Relaxed structures from a DFT study of Al(C2H5)2Cl adsorbed on Al/Ir-terminated IrAl(110)

They can include metastable forms and reference structures, such as a clean host or a free molecule. Learned potentials proposed many of the starting structures, and made any amorphous part.

A slab (Al33C4ClH10Ir32), relaxed in rev-vdW-DF2 with the first 32 atoms held:
80
Lattice="10.4141 0 0 -3.4714 9.8185 0 0 0 25" pbc="T T F"
Ir 0.868 1.227 6
Al 3.471 1.227 6
Ir 6.075 1.227 6
Al 8.678 1.227 6
Al 0 3.682 6
Ir 2.603 3.682 6
Al 5.207 3.682 6
Ir 7.81 3.682 6
Ir -0.868 6.136 6
Al 1.736 6.136 6
Ir 4.339 6.136 6
Al 6.943 6.136 6
Al -1.736 8.591 6
Ir 0.868 8.591 6
Al 3.471 8.591 6
Ir 6.075 8.591 6
Al 0 0 8.126
Ir 2.603 0 8.126
Al 5.207 0 8.126
Ir 7.81 0 8.126
Ir -0.868 2.455 8.126
Al 1.736 2.455 8.126
Ir 4.339 2.455 8.126
Al 6.943 2.455 8.126
Al -1.736 4.909 8.126
Ir 0.868 4.909 8.126
Al 3.471 4.909 8.126
Ir 6.075 4.909 8.126
Ir -2.603 7.364 8.126
Al 0 7.364 8.126
Ir 2.603 7.364 8.126
Al 5.207 7.364 8.126
Ir 0.87 1.228 10.196
Ir 6.065 1.234 10.188
Al 8.682 1.227 10.25
Ir 2.612 3.68 10.195
Ir 7.771 3.71 10.223
Ir -0.882 6.147 10.199
Ir 4.387 6.112 10.242
Ir 0.866 8.593 10.192
Ir 6.084 8.577 10.212
Al 3.464 1.219 10.262
Al 0 3.683 10.268
Al 5.205 3.685 10.318
Al 1.733 6.129 10.252
Al 6.936 6.135 10.331
Al -1.73 8.604 10.259
Al 3.474 8.584 10.266
Ir 7.807 0.026 12.246
Ir 2.571 7.341 12.25
Ir 4.301 2.41 12.276
Ir 9.543 2.44 12.262
Ir 0.879 4.911 12.269
Ir -2.604 7.369 12.338
Ir -0.873 9.811 12.277
Al 6.939 2.428 12.447
Al -1.687 4.894 12.437
Al 1.71 2.45 12.532
Al 3.456 4.901 12.464
Al -0.019 7.355 12.542
Al -3.469 9.81 12.527
Al 1.733 9.792 12.506
Ir 6.074 4.86 12.571
Al 5.138 7.415 12.62
Al 7.059 6.496 14.51
H 4.868 3.801 14.732
C 5.851 4.299 14.723
H 6.825 2.344 14.925
Cl 5.163 7.659 15.114
H 7.911 3.693 15.277
C 6.868 3.356 15.368
H 5.659 5.149 15.413
H -0.257 6.766 15.418
H -0.608 5.044 15.604
C -0.789 6.035 16.051
C 8.136 6.371 16.167
H 6.647 3.23 16.443
H -2.397 7.379 16.608
H 7.634 5.681 16.866
H -0.289 6.044 17.034

A slab (Al33C4ClH10Ir32), relaxed in rev-vdW-DF2 with the first 32 atoms held:
80
Lattice="10.4141 0 0 -3.4714 9.8185 0 0 0 25" pbc="T T F"
Ir 0.868 1.227 6
Al 3.471 1.227 6
Ir 6.075 1.227 6
Al 8.678 1.227 6
Al 0 3.682 6
Ir 2.603 3.682 6
Al 5.207 3.682 6
Ir 7.81 3.682 6
Ir -0.868 6.136 6
Al 1.736 6.136 6
Ir 4.339 6.136 6
Al 6.943 6.136 6
Al -1.736 8.591 6
Ir 0.868 8.591 6
Al 3.471 8.591 6
Ir 6.075 8.591 6
Al 0 0 8.126
Ir 2.603 0 8.126
Al 5.207 0 8.126
Ir 7.81 0 8.126
Ir -0.868 2.455 8.126
Al 1.736 2.455 8.126
Ir 4.339 2.455 8.126
Al 6.943 2.455 8.126
Al -1.736 4.909 8.126
Ir 0.868 4.909 8.126
Al 3.471 4.909 8.126
Ir 6.075 4.909 8.126
Ir -2.603 7.364 8.126
Al 0 7.364 8.126
Ir 2.603 7.364 8.126
Al 5.207 7.364 8.126
Ir 0.877 1.22 10.188
Ir 6.035 1.264 10.242
Ir 2.643 3.654 10.224
Ir 7.796 3.684 10.21
Ir -0.867 6.138 10.196
Ir 4.352 6.128 10.198
Ir 0.864 8.598 10.195
Ir 6.076 8.591 10.193
Al 3.474 1.225 10.316
Al 8.67 1.227 10.268
Al -0.001 3.685 10.251
Al 5.208 3.675 10.328
Al 1.737 6.138 10.27
Al 6.954 6.147 10.255
Al -1.741 8.581 10.262
Al 3.466 8.587 10.254
Ir -0.844 2.46 12.248
Ir 0.856 4.901 12.262
Ir 6.083 4.913 12.326
Ir 2.604 7.377 12.273
Ir 7.802 7.353 12.275
Ir -0.897 9.768 12.276
Ir 4.327 9.785 12.254
Al 1.711 2.442 12.447
Al 3.442 4.956 12.438
Al 8.672 4.907 12.529
Al 0.003 7.338 12.531
Al 5.202 7.346 12.546
Al 1.733 9.802 12.466
Al 6.918 9.806 12.505
Ir 4.295 2.442 12.568
Al 7.016 2.41 12.628
Al 5.463 3.9 14.494
H 3.738 0.963 14.74
C 3.847 2.06 14.73
H 1.673 2.247 14.931
Cl 7.224 2.576 15.14
H 2.526 3.763 15.255
H 4.701 2.181 15.433
C 2.597 2.671 15.366
H 6.265 6.676 15.632
H 3.985 5.54 15.802
C 4.913 4.993 16.048
H 2.563 2.44 16.445
C 6.01 5.988 16.455
H 6.941 5.473 16.741
H 4.668 4.325 16.892
H 5.7 6.606 17.313

A slab (Al33C4ClH10Ir32), relaxed in rev-vdW-DF2 with the first 32 atoms held:
80
Lattice="10.4141 0 0 -3.4714 9.8185 0 0 0 25" pbc="T T F"
Ir 0.868 1.227 6
Al 3.471 1.227 6
Ir 6.075 1.227 6
Al 8.678 1.227 6
Al 0 3.682 6
Ir 2.603 3.682 6
Al 5.207 3.682 6
Ir 7.81 3.682 6
Ir -0.868 6.136 6
Al 1.736 6.136 6
Ir 4.339 6.136 6
Al 6.943 6.136 6
Al -1.736 8.591 6
Ir 0.868 8.591 6
Al 3.471 8.591 6
Ir 6.075 8.591 6
Al 0 0 8.126
Ir 2.603 0 8.126
Al 5.207 0 8.126
Ir 7.81 0 8.126
Ir -0.868 2.455 8.126
Al 1.736 2.455 8.126
Ir 4.339 2.455 8.126
Al 6.943 2.455 8.126
Al -1.736 4.909 8.126
Ir 0.868 4.909 8.126
Al 3.471 4.909 8.126
Ir 6.075 4.909 8.126
Ir -2.603 7.364 8.126
Al 0 7.364 8.126
Ir 2.603 7.364 8.126
Al 5.207 7.364 8.126
Ir 0.899 1.206 10.216
Ir 6.065 1.24 10.199
Ir 2.618 3.678 10.2
Ir 7.812 3.68 10.199
Ir -0.874 6.137 10.194
Ir 4.336 6.138 10.199
Ir 0.838 8.613 10.215
Ir 6.076 8.587 10.195
Al 3.475 1.234 10.31
Al 8.682 1.227 10.267
Al 0.002 3.678 10.272
Al 5.214 3.693 10.274
Al 1.734 6.14 10.266
Al 6.935 6.128 10.266
Al -1.745 8.58 10.296
Al 3.467 8.593 10.272
Ir 7.818 0.007 12.27
Ir 9.548 2.443 12.272
Ir 0.869 4.92 12.267
Ir 6.071 4.908 12.283
Ir 7.779 7.322 12.276
Ir 2.586 7.366 12.271
Ir 4.344 2.465 12.357
Ir -0.885 9.815 12.375
Al 5.253 0.015 12.464
Al 1.73 2.505 12.474
Al 6.943 2.456 12.542
Al 3.47 4.912 12.543
Al 8.68 4.884 12.525
Al -0.011 7.336 12.476
Al 5.179 7.359 12.527
Al 6.916 9.802 12.484
Cl -0.784 9.798 14.849
Al 3.991 1.984 14.853
H 7.09 2.818 15.1
H 3.467 5.159 15.089
H 1.746 3.24 15.31
H 6.037 0.463 15.362
C 5.611 1.361 15.846
C 2.732 3.209 15.811
C 3.251 4.63 16.039
C 6.701 2.413 16.057
H 7.579 2.014 16.592
H 6.332 3.283 16.623
H 4.19 4.639 16.613
H 2.526 5.267 16.573
H 5.225 1.019 16.825
H 2.553 2.714 16.784

A slab (Al33C4ClH10Ir32), relaxed in rev-vdW-DF2 with the first 32 atoms held:
80
Lattice="10.4141 0 0 -3.4714 9.8185 0 0 0 25" pbc="T T F"
Ir 0.868 1.227 6
Al 3.471 1.227 6
Ir 6.075 1.227 6
Al 8.678 1.227 6
Al 0 3.682 6
Ir 2.603 3.682 6
Al 5.207 3.682 6
Ir 7.81 3.682 6
Ir -0.868 6.136 6
Al 1.736 6.136 6
Ir 4.339 6.136 6
Al 6.943 6.136 6
Al -1.736 8.591 6
Ir 0.868 8.591 6
Al 3.471 8.591 6
Ir 6.075 8.591 6
Al 0 0 8.126
Ir 2.603 0 8.126
Al 5.207 0 8.126
Ir 7.81 0 8.126
Ir -0.868 2.455 8.126
Al 1.736 2.455 8.126
Ir 4.339 2.455 8.126
Al 6.943 2.455 8.126
Al -1.736 4.909 8.126
Ir 0.868 4.909 8.126
Al 3.471 4.909 8.126
Ir 6.075 4.909 8.126
Ir -2.603 7.364 8.126
Al 0 7.364 8.126
Ir 2.603 7.364 8.126
Al 5.207 7.364 8.126
Ir 0.839 1.246 10.213
Ir 6.072 1.226 10.198
Ir 2.595 3.694 10.199
Ir 7.842 3.66 10.217
Ir -0.851 6.13 10.203
Ir 4.341 6.137 10.197
Ir 0.865 8.593 10.198
Ir 6.068 8.593 10.192
Al 3.466 1.227 10.272
Al 8.668 1.217 10.3
Al 0.001 3.687 10.308
Al 5.212 3.684 10.268
Al 1.744 6.149 10.277
Al 6.946 6.132 10.273
Al -1.737 8.591 10.261
Al 3.464 8.584 10.265
Ir 4.345 2.464 12.273
Ir 6.073 4.904 12.274
Ir -2.602 7.376 12.265
Ir 2.602 7.372 12.284
Ir -0.896 9.817 12.268
Ir 4.304 9.777 12.278
Al 1.767 2.462 12.436
Ir 9.507 2.471 12.376
Ir 0.875 4.91 12.357
Al 6.915 2.442 12.495
Al 3.471 4.928 12.523
Al -1.744 4.964 12.495
Al 5.209 7.343 12.535
Al 0.001 7.364 12.538
Al 1.701 9.814 12.528
Al 6.921 9.791 12.472
Cl -0.598 2.355 14.839
H 3.458 2.867 14.878
Al 0.506 4.479 14.855
H -0.178 7.599 15.118
H -1.854 5.643 15.186
C -0.895 5.607 15.736
C 2.959 2.919 15.868
H 2.736 5.082 15.936
H 2.361 1.999 15.966
C 2.105 4.176 16.016
C -0.41 7.027 16.038
H 3.771 2.87 16.614
H 0.512 7.027 16.642
H -1.162 7.628 16.576
H -1.117 5.075 16.68
H 1.666 4.206 17.033

A slab (Al33C4ClH10Ir32), relaxed in rev-vdW-DF2 with the first 32 atoms held:
80
Lattice="10.4141 0 0 -3.4714 9.8185 0 0 0 25" pbc="T T F"
Ir 0.868 1.227 6
Al 3.471 1.227 6
Ir 6.075 1.227 6
Al 8.678 1.227 6
Al 0 3.682 6
Ir 2.603 3.682 6
Al 5.207 3.682 6
Ir 7.81 3.682 6
Ir -0.868 6.136 6
Al 1.736 6.136 6
Ir 4.339 6.136 6
Al 6.943 6.136 6
Al -1.736 8.591 6
Ir 0.868 8.591 6
Al 3.471 8.591 6
Ir 6.075 8.591 6
Al 0 0 8.126
Ir 2.603 0 8.126
Al 5.207 0 8.126
Ir 7.81 0 8.126
Ir -0.868 2.455 8.126
Al 1.736 2.455 8.126
Ir 4.339 2.455 8.126
Al 6.943 2.455 8.126
Al -1.736 4.909 8.126
Ir 0.868 4.909 8.126
Al 3.471 4.909 8.126
Ir 6.075 4.909 8.126
Ir -2.603 7.364 8.126
Al 0 7.364 8.126
Ir 2.603 7.364 8.126
Al 5.207 7.364 8.126
Ir 0.868 1.225 10.196
Ir 6.083 1.222 10.19
Ir 2.596 3.694 10.209
Ir 7.81 3.682 10.193
Ir -0.854 6.126 10.197
Ir 4.292 6.16 10.239
Ir 0.902 8.568 10.219
Ir 6.067 8.594 10.198
Al 3.469 1.231 10.254
Al 8.685 1.235 10.259
Al -0.007 3.666 10.251
Al 5.201 3.69 10.274
Al 1.746 6.141 10.33
Al 6.943 6.142 10.257
Al -1.735 8.591 10.272
Al 3.47 8.585 10.316
Ir 2.621 0.014 12.267
Ir 7.844 0.043 12.272
Ir 4.336 2.434 12.258
Ir -0.861 2.463 12.27
Ir 0.864 4.897 12.322
Ir 6.098 4.929 12.26
Ir 7.799 7.361 12.271
Al 5.213 0.02 12.447
Al -0.047 7.379 12.433
Al 0.037 0.01 12.511
Al 1.74 2.464 12.535
Al 6.943 2.482 12.503
Al -1.723 4.919 12.535
Al 5.222 7.362 12.47
Ir 2.628 7.389 12.554
Al 3.534 4.86 12.665
Al 1.512 5.731 14.519
C 2.622 8.02 14.697
H 2.021 8.944 14.783
H 4.499 9.119 14.841
Cl 3.399 4.717 15.232
H 4.651 7.391 15.261
C 3.991 8.27 15.331
H -1.291 4.503 15.367
H 2.071 7.392 15.436
H -0.388 6.847 15.817
C 0.228 5.95 16.018
C -0.673 4.732 16.252
H 3.883 8.517 16.403
H -0.087 3.825 16.469
H 0.809 6.171 16.932
H -1.365 4.891 17.095
